Relaxed structures: Nb3Mn7FeIn

In Nb3Mn7FeIn, one Nb atom in 9 (next to 3 In, 12 Mn and 1 Nb) was replaced by Sc or Cr. All runs used one cell of 36 atoms, in which the atoms and the lattice relaxed.

Nb3Mn7FeIn (P3m1), relaxed in r2SCAN:
{"group": "P3m1", "cell": {"a": 4.744, "c": 7.95}, "sites": [["Fe", "1c", "2/3", "1/3", 0.4264], ["In", "1b", "1/3", "2/3", 0.8729], ["Mn", "1c", "2/3", "1/3", 0.936], ["Mn", "3d", 0.0113, 0.5057, 0.1879], ["Mn", "3d", 0.3234, 0.1617, 0.683], ["Nb", "1a", 0, 0, 0.0002], ["Nb", "1a", 0, 0, 0.3715], ["Nb", "1b", "1/3", "2/3", 0.5069]]}

Nb3Mn7FeIn (P3m1), relaxed in PBEsol:
{"group": "P3m1", "cell": {"a": 4.722, "c": 7.903}, "sites": [["Fe", "1c", "2/3", "1/3", 0.4271], ["In", "1b", "1/3", "2/3", 0.8731], ["Mn", "1c", "2/3", "1/3", 0.9355], ["Mn", "3d", 0.0108, 0.5054, 0.1881], ["Mn", "3d", 0.3238, 0.1619, 0.683], ["Nb", "1a", 0, 0, 0.371], ["Nb", "1a", 0, 0, 0.9997], ["Nb", "1b", "1/3", "2/3", 0.5068]]}

Nb3Mn7FeIn (P3m1), relaxed in r2SCAN+SOC:
{"group": "P3m1", "cell": {"a": 4.744, "c": 7.95}, "sites": [["Fe", "1c", "2/3", "1/3", 0.4265], ["In", "1b", "1/3", "2/3", 0.8729], ["Mn", "1c", "2/3", "1/3", 0.936], ["Mn", "3d", 0.0113, 0.5056, 0.1879], ["Mn", "3d", 0.3234, 0.1617, 0.683], ["Nb", "1a", 0, 0, 0.0001], ["Nb", "1a", 0, 0, 0.3714], ["Nb", "1b", "1/3", "2/3", 0.5068]]}

Nb3Mn7FeIn (P3m1), relaxed in HISS:
{"group": "P3m1", "cell": {"a": 4.706, "c": 7.98}, "sites": [["Fe", "1c", "2/3", "1/3", 0.5656], ["In", "1b", "1/3", "2/3", 0.1294], ["Mn", "1c", "2/3", "1/3", 0.0502], ["Mn", "3d", 0.3275, 0.1637, 0.3202], ["Mn", "3d", 0.5012, 0.0025, 0.8115], ["Nb", "1a", 0, 0, 0.003], ["Nb", "1a", 0, 0, 0.6262], ["Nb", "1b", "1/3", "2/3", 0.5039]]}

Nb3Mn7FeIn (P3m1), relaxed in HSE06:
{"group": "P3m1", "cell": {"a": 4.672, "c": 8.04}, "sites": [["Fe", "1c", "2/3", "1/3", 0.5743], ["In", "1b", "1/3", "2/3", 0.1283], ["Mn", "1c", "2/3", "1/3", 0.0601], ["Mn", "3d", 0.0105, 0.5053, 0.8123], ["Mn", "3d", 0.3232, 0.1616, 0.3179], ["Nb", "1a", 0, 0, 0.6292], ["Nb", "1a", 0, 0, 0.9997], ["Nb", "1b", "1/3", "2/3", 0.4913]]}

Sc substituting for Nb (next to 3 In, 12 Mn and 1 Nb) in Nb3Mn7FeIn (P3m1), 1 in 9, relaxed in r2SCAN:
{"group": "P31m", "cell": {"a": 8.231, "c": 7.958}, "sites": [["Fe", "3c", 0, 0.3336, 0.4266], ["In", "3c", 0, 0.6708, 0.8735], ["Mn", "3c", 0, 0.1613, 0.6792], ["Mn", "3c", 0, 0.3402, 0.9359], ["Mn", "3c", 0, 0.5037, 0.1869], ["Mn", "6d", 0.1602, 0.8253, 0.1899], ["Mn", "6d", 0.1718, 0.5053, 0.6836], ["Nb", "1a", 0, 0, 0.37], ["Nb", "2b", "1/3", "2/3", 0.3709], ["Nb", "2b", "1/3", "2/3", 0.999], ["Nb", "3c", 0, 0.6653, 0.5075], ["Sc", "1a", 0, 0, 0.9998]]}

Sc substituting for Nb (next to 3 In, 12 Mn and 1 Nb) in Nb3Mn7FeIn (P3m1), 1 in 9, relaxed in PBEsol:
{"group": "P31m", "cell": {"a": 8.19, "c": 7.913}, "sites": [["Fe", "3c", 0, 0.6667, 0.5727], ["In", "3c", 0, 0.3293, 0.1263], ["Mn", "3c", 0, 0.4962, 0.8128], ["Mn", "3c", 0, 0.6602, 0.0646], ["Mn", "3c", 0, 0.8383, 0.3204], ["Mn", "6d", 0.1607, 0.3349, 0.8102], ["Mn", "6d", 0.1716, 0.6667, 0.3165], ["Nb", "1a", 0, 0, 0.6296], ["Nb", "2b", "1/3", "2/3", 0.0016], ["Nb", "2b", "1/3", "2/3", 0.6298], ["Nb", "3c", 0, 0.3347, 0.4925], ["Sc", "1a", 0, 0, 0]]}

Sc substituting for Nb (next to 3 In, 12 Mn and 1 Nb) in Nb3Mn7FeIn (P3m1), 1 in 9, relaxed in r2SCAN+SOC:
{"group": "P31m", "cell": {"a": 8.232, "c": 7.958}, "sites": [["Fe", "3c", 0, 0.3336, 0.4267], ["In", "3c", 0, 0.6708, 0.8735], ["Mn", "3c", 0, 0.1613, 0.6793], ["Mn", "3c", 0, 0.3402, 0.9359], ["Mn", "3c", 0, 0.5037, 0.1869], ["Mn", "6d", 0.1602, 0.8253, 0.1899], ["Mn", "6d", 0.1718, 0.5053, 0.6836], ["Nb", "1a", 0, 0, 0.3701], ["Nb", "2b", "1/3", "2/3", 0.3709], ["Nb", "2b", "1/3", "2/3", 0.999], ["Nb", "3c", 0, 0.6653, 0.5075], ["Sc", "1a", 0, 0, 0.9998]]}

Sc substituting for Nb (next to 3 In, 12 Mn and 1 Nb) in Nb3Mn7FeIn (P3m1), 1 in 9, relaxed in HISS (doubtful: the cells may differ in a second way, such as a distortion that only some of them made, so their differences needn't come from the stated change):
{"group": "P31m", "cell": {"a": 8.216, "c": 7.936}, "sites": [["Fe", "3c", 0, 0.3365, 0.4297], ["In", "3c", 0, 0.6701, 0.8696], ["Mn", "3c", 0, 0.1609, 0.6732], ["Mn", "3c", 0, 0.3391, 0.9536], ["Mn", "3c", 0, 0.5318, 0.19], ["Mn", "6d", 0.1592, 0.3401, 0.1917], ["Mn", "6d", 0.1687, 0.5037, 0.6816], ["Nb", "1a", 0, 0, 0.365], ["Nb", "2b", "1/3", "2/3", 0.3838], ["Nb", "2b", "1/3", "2/3", 0.9946], ["Nb", "3c", 0, 0.6709, 0.4926], ["Sc", "1a", 0, 0, 0.9918]]}

Sc substituting for Nb (next to 3 In, 12 Mn and 1 Nb) in Nb3Mn7FeIn (P3m1), 1 in 9, relaxed in HSE06 (doubtful: the cells may differ in a second way, such as a distortion that only some of them made, so their differences needn't come from the stated change):
{"group": "P31m", "cell": {"a": 8.147, "c": 8.026}, "sites": [["Fe", "3c", 0, 0.661, 0.5694], ["In", "3c", 0, 0.3293, 0.1298], ["Mn", "3c", 0, 0.5202, 0.8208], ["Mn", "3c", 0, 0.6551, 0.0554], ["Mn", "3c", 0, 0.8433, 0.3246], ["Mn", "6d", 0.1517, 0.3335, 0.8099], ["Mn", "6d", 0.172, 0.6661, 0.3156], ["Nb", "1a", 0, 0, 0.6409], ["Nb", "2b", "1/3", "2/3", 0.618], ["Nb", "2b", "1/3", "2/3", 0.9948], ["Nb", "3c", 0, 0.3336, 0.4979], ["Sc", "1a", 0, 0, 0.007]]}
